Relaxed surfaces of WTi8Ge15O48 (P1)

Miller indices refer to the conventional cell with roughly a = 10.0 Å, b = 8.9 Å, c = 11.1 Å, alpha = 89.5°, beta = 109.9°, gamma = 89.5°. A slab's termination, or an adsorbate's site, needn't be the most stable one. Unless it was free, the lattice is the bulk crystal's, which may come from another functional.

A (100) slab (30 Ge, 96 O, 16 Ti and 2 W atoms, net moment 4 μB), relaxed in r2SCAN with the first 83 atoms held:
144
Lattice="8.9269 0 0 -0.0873 11.1017 0 0 0 33.5185" pbc="T T F"
O 4.954 10.344 11.8
O 3.773 2.18 11.904
O 3.699 7.699 11.898
O 4.885 4.982 11.969
O 2.168 4.265 12.145
O -0.007 5.972 12.164
O 8.589 8.795 12.224
O 2.25 9.959 12.187
O 0.106 0.477 12.256
O 8.357 3.214 12.25
O 6.372 7.183 12.289
O 6.328 1.229 12.594
Ge 0.551 4.45 12.786
Ge 8.025 7.287 12.863
Ge 0.645 10.078 12.866
Ge 7.997 1.678 12.973
Ge 3.461 2.313 13.621
W 5.233 10.745 13.599
Ge 5.104 5.007 13.725
Ge 3.558 7.758 13.653
O 1.832 2.26 14.17
O 1.929 7.843 14.242
O 4.48 9.141 14.206
O 4.139 0.814 14.322
O 4.396 3.554 14.373
O 6.729 5.047 14.362
O 4.222 6.341 14.387
O 6.812 10.5 14.467
O 0.48 4.497 14.562
O 8.234 7.266 14.619
O 0.545 10.062 14.632
O 8.243 1.735 14.717
Ti 0.837 2.824 15.63
Ti 7.951 5.573 15.623
Ti 8.132 0.003 15.749
Ti 0.862 8.339 15.65
O 0.595 6.621 16.622
O 0.668 1.095 16.673
O 8.339 3.871 16.68
O 8.334 9.334 16.721
O 2.14 3.32 16.797
O 4.793 2.214 16.881
O 4.313 5.005 16.886
O 4.733 7.803 16.869
O 2.085 8.853 16.9
O 4.243 10.552 16.861
O 6.892 6.116 16.998
O 6.962 0.51 17.072
Ge 3.745 3.476 17.467
Ge 3.705 9.04 17.526
Ge 5.312 0.706 17.565
Ge 5.251 6.3 17.572
Ge 0.819 1.053 18.429
Ge 0.822 6.602 18.374
Ge 8.219 3.848 18.451
Ge 8.174 9.341 18.478
O 2.476 1.17 18.945
O 2.48 6.777 18.888
O 8.807 2.348 19.096
O 6.616 4.038 19.068
O 0.347 5.087 19.059
O 8.799 7.854 19.119
O 6.548 9.487 19.095
O 0.194 10.656 19.102
O 3.845 3.436 19.232
O 5.124 0.646 19.314
O 5.084 6.321 19.323
O 3.854 9.024 19.293
Ti 3.582 1.696 20.287
Ti 5.288 4.453 20.262
Ti 3.557 7.3 20.266
Ti 5.37 10.066 20.355
O 5.155 2.652 21.227
O 3.9 0.007 21.325
O 3.887 5.59 21.331
O 4.999 8.392 21.397
O 2.451 2.267 21.614
O 2.281 7.675 21.572
O 0.107 9.382 21.591
O 8.79 1.103 21.651
O 0.22 3.887 21.683
O 8.471 6.624 21.677
O 6.486 10.593 21.716
O 3.74 1.108 7.194
O 4.734 3.87 7.21
O 3.775 6.648 7.242
O 4.587 9.407 7.225
O 2 4.466 7.322
O 6.478 7.247 7.4
O 1.85 10.082 7.412
O 6.432 1.505 7.499
Ge 4.893 2.257 7.878
Ge 3.576 5.034 7.864
Ge 4.897 7.83 7.91
Ge 3.468 10.61 7.868
O 0.101 2.211 8.087
O 8.373 4.976 8.254
O 0.071 7.762 8.336
Ge 0.754 3.807 8.369
Ge 7.708 6.587 8.474
Ge 0.68 9.397 8.535
Ge 7.754 1.11 8.611
O 8.276 10.538 8.564
O 4.497 2.467 9.601
O 3.847 5.186 9.631
O 3.878 10.773 9.613
O 4.638 7.984 9.667
O 1.747 3.459 9.782
O 1.815 9.025 9.837
O 6.721 6.273 9.892
O 6.982 1.198 10.157
Ti 3.24 3.741 10.74
Ti 5.216 1.031 10.823
Ti 3.284 9.307 10.82
Ti 5.294 6.586 10.945
O 6.413 4.662 22.018
Ge 0.677 7.853 22.141
Ge 0.858 2.389 22.233
Ge 8.123 10.694 22.234
Ge 8.068 5.076 22.331
W 5.573 2.911 23.06
Ge 3.66 5.646 23.1
Ge 3.663 11.083 23.11
Ge 5.308 8.367 23.166
O 4.778 1.318 23.604
O 4.318 4.108 23.701
O 4.653 6.885 23.805
O 4.347 9.661 23.832
O 2.196 0.108 23.872
O 2.101 5.665 23.856
O 0.736 7.922 23.898
O 6.898 8.436 23.883
O 0.875 2.391 23.979
O 8.216 10.743 23.98
O 8.297 5.104 24.076
O 7.014 2.872 24.166
Ti 0.738 0.344 25.034
Ti 0.681 5.96 25.049
Ti 8.397 8.683 25.007
Ti 8.654 3.165 25.218
O 8.595 7.224 26.017
O 0.484 9.938 25.979
O 8.858 1.63 26.132
O 0.672 4.495 26.106

A (1-10) slab (30 Ge, 96 O, 16 Ti and 2 W atoms, net moment 0.5 μB), relaxed in r2SCAN with the first 48 atoms held:
144
Lattice="11.102 0 0 3.3386 13.0799 0 0 0 27.3075" pbc="T T F"
O 10.921 10.92 11.279
O 3.856 4.197 11.446
O 5.335 10.952 11.487
O 9.426 4.153 11.555
Ge 9.474 10.888 12.247
Ge 2.362 4.302 12.309
Ge 7.916 4.309 12.381
O 3.433 0.084 12.516
O 8.951 0.059 12.534
O 5.172 6.466 12.522
O 10.636 6.522 12.524
W 3.738 10.858 12.461
Ti 1.741 1.044 13.016
Ti 7.239 1.045 13.044
Ti 3.4 7.358 12.998
Ti 8.93 7.544 12.986
O 3.995 9.139 12.995
O 9.447 9.302 12.977
O 2.259 2.781 13.147
O 7.754 2.789 13.221
O 9.497 12.305 13.306
O 2.319 5.671 13.418
O 7.894 5.729 13.432
O 4.136 12.351 13.504
O 12.771 8.015 13.804
O 5.517 1.531 13.943
O 11.105 1.613 13.947
O 7.24 8.062 13.896
O 13.261 10.876 13.892
O 7.308 11.033 14.169
O 5.675 4.484 14.326
Ti 6.178 6.235 14.308
Ti 11.693 6.297 14.273
Ti 7.826 12.79 14.306
Ti 13.438 12.944 14.279
O 11.208 4.55 14.405
O 2.804 0.682 14.796
O 8.23 0.672 14.793
O 4.453 7.179 14.795
O 10.018 7.306 14.765
Ge 12.826 9.443 14.834
Ge 7.217 9.473 14.963
Ge 5.5 2.908 15.061
Ge 11.064 2.953 15.099
O 11.293 9.706 15.604
O 5.713 9.534 15.821
O 3.992 3.007 15.918
O 9.54 2.97 15.92
O 8.976 1.068 7.301
O 3.419 1.027 7.365
O 5.114 7.57 7.392
O 10.66 7.588 7.404
O 4.038 4.146 7.59
O 9.573 4.194 7.554
O 5.655 10.704 7.662
O 11.254 10.722 7.69
Ti 11.497 12.595 8.021
Ti 4.315 5.976 8.061
Ti 9.829 6.015 8.064
Ti 5.923 12.554 8.073
Ge 9.218 2.585 8.228
Ge 3.668 2.547 8.279
Ge 5.316 9.083 8.322
Ge 10.889 9.099 8.34
O 6.584 0.187 8.528
O 2.716 6.642 8.514
O 8.236 6.702 8.52
O 1.004 0.167 8.557
O 7.696 2.784 9.09
O 2.159 2.745 9.165
O 3.804 9.235 9.217
O 9.368 9.268 9.216
O 10.476 2.346 9.434
O 4.927 2.3 9.483
O 6.58 8.833 9.522
O 12.148 8.78 9.525
Ge 0.921 1.593 9.615
Ge 6.506 1.61 9.601
O 5.131 5.991 9.641
Ge 2.6 8.021 9.621
Ge 8.138 8.088 9.622
O 12.338 12.778 9.594
O 10.601 6 9.666
O 6.738 12.641 9.65
O 13.651 11.062 11.11
O 6.792 1.039 11.239
O 6.644 4.361 11.206
O 12.152 4.398 11.19
Ge 5.183 5.286 11.226
O 2.849 7.382 11.229
O 8.373 7.45 11.247
O 8.111 10.921 11.191
Ge 6.732 11.957 11.241
Ge 12.187 12.073 11.156
O 1.143 1.031 11.272
Ge 10.682 5.304 11.25
O 12.292 6.468 16.05
Ge 4.416 8.408 16.049
Ge 10.038 8.569 15.991
O 8.406 12.767 16.043
Ge 2.718 1.845 16.104
Ge 8.23 1.851 16.086
O 6.728 6.363 16.069
O 2.927 9.292 16.077
O 8.544 9.439 16.074
O 13.869 12.715 16.063
O 1.248 2.739 16.237
O 6.76 2.76 16.236
O 10.128 7.915 17.601
O 2.802 1.083 17.661
O 8.312 1.138 17.671
O 8.617 5.064 17.727
Ge 7.09 5.85 17.691
Ge 12.439 5.853 17.664
O 4.504 7.748 17.651
Ge 8.643 12.159 17.674
Ge 14.149 12.189 17.699
O 10.202 11.428 17.829
O 4.618 11.471 17.823
O 2.906 5.076 17.895
O 11.319 4.589 18.108
O 7.392 11.02 18.124
O 12.97 11.009 18.236
O 5.933 4.659 18.344
O 5.212 0.465 18.782
O 10.725 0.543 18.754
O 6.982 7.243 18.767
O 12.415 7.189 18.822
Ge 9.799 4.737 18.986
Ge 5.885 11.233 19.008
W 4.237 4.701 19.112
Ge 11.443 11.25 19.07
Ti 3.612 1.119 19.244
Ti 9.152 1.252 19.225
Ti 5.354 7.891 19.219
Ti 10.805 7.869 19.243
O 9.423 3.125 19.627
O 3.871 2.966 19.71
O 5.543 9.674 19.76
O 11.058 9.665 19.791
O 9.986 6.273 19.889
O 4.55 6.361 19.982
O 6.114 12.7 19.985
O 11.663 12.784 19.959

A (110) slab (30 Ge, 96 O, 16 Ti and 2 W atoms, net moment 2 μB), relaxed in r2SCAN with the first 52 atoms held:
144
Lattice="11.102 0 0 3.479 12.8866 0 0 0 27.3706" pbc="T T F"
O 5.13 2.564 11.36
O 4.065 12.353 11.415
O 10.626 2.544 11.474
O 6.745 9.163 11.516
O 12.334 9.165 11.536
Ge 6.656 2.481 12.184
Ge 1.029 2.517 12.339
Ge 2.744 9.011 12.373
Ge 8.252 8.995 12.365
O 3.831 0.307 12.539
O 5.517 6.797 12.533
O 11.105 6.806 12.452
O 9.362 0.212 12.581
O 6.854 4.051 12.928
Ti 1.741 5.846 12.969
Ti 7.239 5.874 12.969
Ti 9 12.257 13.007
O 1.161 4.107 13.05
O 2.953 10.495 13.243
O 8.449 10.533 13.173
Ti 3.47 12.258 13.194
O 6.609 1.134 13.342
O 2.804 7.603 13.428
O 8.23 7.6 13.437
O 1.044 1.157 13.47
O 3.433 5.294 13.9
O 8.951 5.311 13.926
O 10.706 11.739 14.002
O 8.856 2.329 14.052
O 5.243 11.735 14.058
O 3.274 2.373 14.204
Ti 10.1 7.042 14.216
Ti 8.285 0.587 14.322
Ti 2.77 0.618 14.386
Ti 4.488 7.06 14.371
O 5.076 8.782 14.37
O 10.525 8.818 14.371
O 6.158 6.036 14.8
O 11.9 6.236 14.766
O 7.964 12.603 14.843
Ge 8.816 3.843 14.869
O 13.492 12.586 14.901
Ge 3.372 3.915 14.994
Ge 5.235 10.341 15.139
Ge 10.728 10.362 15.122
O 10.321 3.784 15.835
O 4.794 3.822 15.972
O 6.726 10.29 16.024
O 12.232 10.283 15.983
O 7.799 0.624 16.074
O 1.996 4.146 16.053
O 3.969 6.828 16.119
O 12.727 12.14 7.253
O 7.236 12.255 7.306
O 11.017 5.724 7.392
O 5.488 5.792 7.375
O 12.137 9.065 7.412
O 4.922 2.696 7.628
O 6.531 9.17 7.552
O 10.344 2.657 7.753
Ti 10.231 0.728 7.965
Ti 11.867 7.274 8.009
Ti 4.592 0.881 8.07
Ti 6.305 7.358 8.056
Ge 12.403 10.643 8.136
O 0.936 0.354 8.244
Ge 6.881 10.774 8.237
Ge 5.286 4.292 8.318
Ge 10.791 4.24 8.376
O 6.17 0.161 8.545
O 2.367 6.617 8.476
O 7.919 6.702 8.488
O 13.902 10.583 9.142
O 1.221 4.087 9.239
O 6.799 4.141 9.216
O 8.332 10.546 9.215
O 5.521 11.08 9.321
O 11.155 10.808 9.357
O 4.021 4.521 9.511
O 9.583 4.629 9.601
Ge 2.464 5.259 9.607
Ge 8.014 5.34 9.614
O 11.112 7.399 9.609
Ge 9.646 11.626 9.601
W 3.894 12.003 9.559
O 3.782 0.766 9.655
O 5.547 7.32 9.665
O 9.836 0.44 9.813
O 7.885 2.136 10.991
Ge 3.786 1.485 11.237
O 2.324 2.398 11.201
O 2.283 5.912 11.231
O 7.771 5.996 11.232
Ge 11.046 8.05 11.214
O 3.996 8.903 11.183
O 9.548 8.912 11.214
Ge 9.403 1.35 11.258
Ge 5.477 8.013 11.255
O 9.533 12.196 11.264
O 7.559 3.838 16.039
O 2.25 0.668 16.136
Ge 6.158 4.862 16.104
W 11.485 5.118 16.202
O 3.909 10.46 16.24
Ge 8.016 11.435 16.151
Ge 13.55 11.375 16.179
O 9.976 6.617 16.341
O 9.486 10.553 16.303
Ge 7.587 1.186 17.743
O 6.283 5.52 17.7
Ge 3.823 7.514 17.741
O 7.954 12.21 17.7
Ge 2.021 1.203 17.804
O 7.901 8.129 17.764
O 13.544 12.09 17.756
O 6.021 1.909 17.868
O 11.559 1.931 17.94
Ge 9.478 7.416 17.863
O 2.278 8.269 17.924
O 11.855 5.45 17.994
O 5.121 8.651 18.037
O 8.815 2.336 18.245
O 3.246 2.367 18.262
O 10.625 8.676 18.275
O 11.129 12.657 18.811
O 3.918 6.16 18.877
Ge 6.631 8.497 18.94
O 5.58 12.669 18.863
Ge 4.783 2.128 19.1
O 9.494 6.152 19.1
Ge 10.308 2.117 19.174
Ge 12.145 8.537 19.158
Ti 5.519 5.492 19.313
Ti 7.188 11.983 19.282
Ti 12.709 11.975 19.323
Ti 11.086 5.482 19.617
O 6.992 10.111 19.591
O 5.209 3.693 19.822
O 12.493 10.155 19.797
O 4.545 0.623 20.03
O 10.71 3.635 19.978
O 6.375 7.052 19.956
O 10.058 0.602 20.077
O 11.951 7.088 20.17
